Relaxed structures: Na(110) on Sr-ended SrHfO3(101) (orthorhombic perovskite structure)

The metal film is strained to fit the substrate, and the learned potential PET-MAD placed it. DFT then relaxed the substrate's upper half and the film's two nearest planes, with the rest of the film rigid.

The strained film alone (44 Na atoms), relaxed in r2SCAN+rVV10:
44
Lattice="-8.1563 8.1393 0 -8.1563 -8.1393 0 0 0 33.4203" pbc="T T F"
Na -10.186 -4.566 18.377
Na -6.056 0.448 18.393
Na -2.751 -0.287 18.49
Na -5.341 4.303 18.455
Na -6.732 -3.016 18.939
Na -9.526 -1.103 18.9
Na -12.666 0.122 18.914
Na -11.733 3.942 18.903
Na -7.593 -6.567 19.233
Na -8.64 2.451 19.217
Na -8.131 6.082 19.388
Na -4.036 2.02 21.051
Na -11.675 -2.524 21.477
Na -4.573 -1.575 21.516
Na -8.656 -3.943 21.835
Na -7.611 -0.192 21.822
Na -5.48 -5.201 21.882
Na -10.765 1.094 21.882
Na -1.269 0.42 22.014
Na -6.821 3.596 22.002
Na -14.42 -0.708 22.055
Na -9.984 4.725 22.053
Na -7.386 -6.503 24.979
Na -10.351 -5.023 24.979
Na -6.644 -2.803 24.979
Na -9.61 -1.323 24.979
Na -2.937 -0.583 24.979
Na -12.576 0.157 24.979
Na -5.903 0.897 24.979
Na -8.869 2.377 24.979
Na -11.835 3.856 24.979
Na -5.161 4.596 24.979
Na -8.127 6.076 24.979
Na -5.532 -5.393 27.955
Na -8.498 -3.913 27.955
Na -11.464 -2.433 27.955
Na -4.79 -1.693 27.955
Na -14.43 -0.953 27.955
Na -7.756 -0.213 27.955
Na -1.083 0.527 27.955
Na -10.722 1.267 27.955
Na -4.049 2.007 27.955
Na -7.015 3.487 27.955
Na -9.981 4.966 27.955

The substrate's slab alone (24 Hf, 72 O and 24 Sr atoms), relaxed in r2SCAN+rVV10:
120
Lattice="-8.1563 8.1393 0 -8.1563 -8.1393 0 0 0 33.4203" pbc="T T F"
O -6.122 -6.101 5.5
O -6.122 2.038 5.5
O -10.022 -2.032 5.634
O -10.022 6.107 5.634
O -12.189 -4.011 5.71
O -4.033 -4.011 5.71
O -12.189 -0.052 5.711
O -4.033 -0.052 5.711
Hf -6.05 -4.127 5.914
Hf -10.172 -4.036 5.939
Hf -10.172 -0.028 5.939
Hf -2.015 -0.028 5.939
Hf -14.206 0.064 5.914
Hf -6.05 0.064 5.914
Hf -6.05 4.012 5.914
Hf -10.172 4.103 5.939
O -8.111 -8.092 6.132
O -10.167 -6.102 6.119
O -8.111 -4.111 6.132
O -6.13 -2.032 6.062
O -8.111 0.047 6.132
O -10.167 2.037 6.119
O -8.111 4.029 6.132
O -6.13 6.108 6.062
Sr -12.261 -2.033 7.646
Sr -4.105 -2.033 7.646
Sr -8.143 -2.033 7.68
Sr -8.143 6.106 7.68
Sr -8.049 -6.101 7.774
O -5.843 -4.383 7.849
O -14 0.319 7.849
O -5.844 0.319 7.849
Sr -8.049 2.038 7.774
O -5.843 3.756 7.849
O -10.411 -3.78 7.866
O -10.41 -0.288 7.866
O -2.254 -0.288 7.866
Sr -12.064 2.037 7.861
Sr -3.907 2.037 7.861
O -10.411 4.36 7.866
O -9.921 -6.104 9.518
O -9.921 2.035 9.518
O -13.878 -2.034 9.631
O -5.722 -2.034 9.631
O -8.105 -3.754 9.659
O -8.106 -0.316 9.66
O -8.105 4.385 9.659
O -8.106 7.824 9.66
Hf -10.134 -4.076 9.923
Hf -6.074 -4.074 9.915
Hf -14.231 0.005 9.916
Hf -10.134 0.008 9.923
Hf -6.075 0.005 9.916
Hf -1.977 0.008 9.923
Hf -10.134 4.063 9.923
Hf -6.074 4.066 9.915
O -6.416 -6.104 10.115
O -6.416 2.035 10.115
O -10.372 -2.035 10.237
O -2.215 -2.035 10.237
O -12.185 0.301 10.154
O -4.029 0.302 10.154
O -12.185 3.768 10.154
O -4.029 3.768 10.154
Sr -12.3 -2.034 11.825
Sr -8.174 -2.035 11.783
Sr -4.144 -2.034 11.825
Sr -8.174 6.105 11.783
O -9.904 -4.384 11.934
O -6.29 -3.768 11.94
O -14.447 -0.301 11.941
O -6.291 -0.301 11.941
O -9.904 0.316 11.934
O -1.747 0.316 11.934
O -9.904 3.755 11.934
O -6.29 4.372 11.94
Sr -12.066 2.035 11.977
Sr -3.909 2.035 11.977
Sr -8.016 -6.104 12.051
Sr -8.016 2.035 12.051
O -9.741 -2.034 13.735
O -13.914 2.036 13.694
O -5.757 2.035 13.694
O -9.741 6.105 13.735
O -12.177 -3.692 13.787
O -4.02 -3.692 13.787
O -12.176 -0.376 13.787
O -4.02 -0.376 13.787
Hf -10.142 -4.082 14.013
Hf -6.056 -4.048 14.027
Hf -14.213 -0.021 14.027
Hf -10.142 0.013 14.013
Hf -6.056 -0.021 14.027
Hf -1.986 0.013 14.013
Hf -10.142 4.058 14.013
Hf -6.056 4.092 14.027
O -8.094 -7.766 14.178
O -8.094 -4.441 14.178
O -8.094 0.373 14.178
O -10.564 2.035 14.175
O -2.408 2.035 14.175
O -8.094 3.698 14.178
O -6.368 -2.034 14.372
O -6.368 6.105 14.372
Sr -12.159 -2.034 15.809
Sr -8.392 -2.034 15.838
Sr -4.003 -2.034 15.809
Sr -8.392 6.105 15.838
Sr -12.252 2.036 15.936
Sr -4.096 2.036 15.936
Sr -7.787 -6.104 15.951
O -5.875 -4.416 16.026
O -10.268 -3.737 16.007
O -10.268 -0.331 16.007
O -2.112 -0.331 16.007
O -14.031 0.348 16.026
O -5.875 0.348 16.026
Sr -7.787 2.035 15.951
O -5.875 3.724 16.026
O -10.268 4.402 16.007

The strained film alone (44 Na atoms), relaxed in r2SCAN+rVV10:
44
Lattice="-8.1563 8.1393 0 -8.1563 -8.1393 0 0 0 33.4203" pbc="T T F"
Na -7.79 -7.07 18.325
Na -7.049 -3.371 18.325
Na -10.015 -1.891 18.325
Na -3.342 -1.151 18.325
Na -12.981 -0.411 18.325
Na -6.307 0.329 18.325
Na -9.273 1.809 18.325
Na -2.6 2.549 18.325
Na -12.239 3.289 18.325
Na -5.566 4.029 18.325
Na -8.532 5.509 18.325
Na -8.902 -4.481 21.261
Na -11.868 -3.001 21.261
Na -5.194 -2.262 21.261
Na -8.16 -0.782 21.261
Na -1.487 -0.042 21.261
Na -11.126 0.698 21.261
Na -4.453 1.438 21.261
Na -14.092 2.178 21.261
Na -7.419 2.918 21.261
Na -10.385 4.398 21.261
Na -6.677 6.618 21.261
Na -7.789 -7.071 24.238
Na -7.047 -3.371 24.238
Na -10.013 -1.891 24.238
Na -3.34 -1.151 24.238
Na -12.979 -0.411 24.238
Na -6.306 0.329 24.238
Na -9.272 1.809 24.238
Na -2.599 2.549 24.238
Na -12.238 3.288 24.238
Na -5.564 4.028 24.238
Na -8.53 5.508 24.238
Na -8.901 -4.481 27.214
Na -11.867 -3.001 27.214
Na -5.194 -2.261 27.214
Na -8.16 -0.781 27.214
Na -1.486 -0.041 27.214
Na -11.126 0.699 27.214
Na -4.452 1.439 27.214
Na -14.092 2.179 27.214
Na -7.418 2.919 27.214
Na -10.384 4.398 27.214
Na -6.677 6.618 27.214
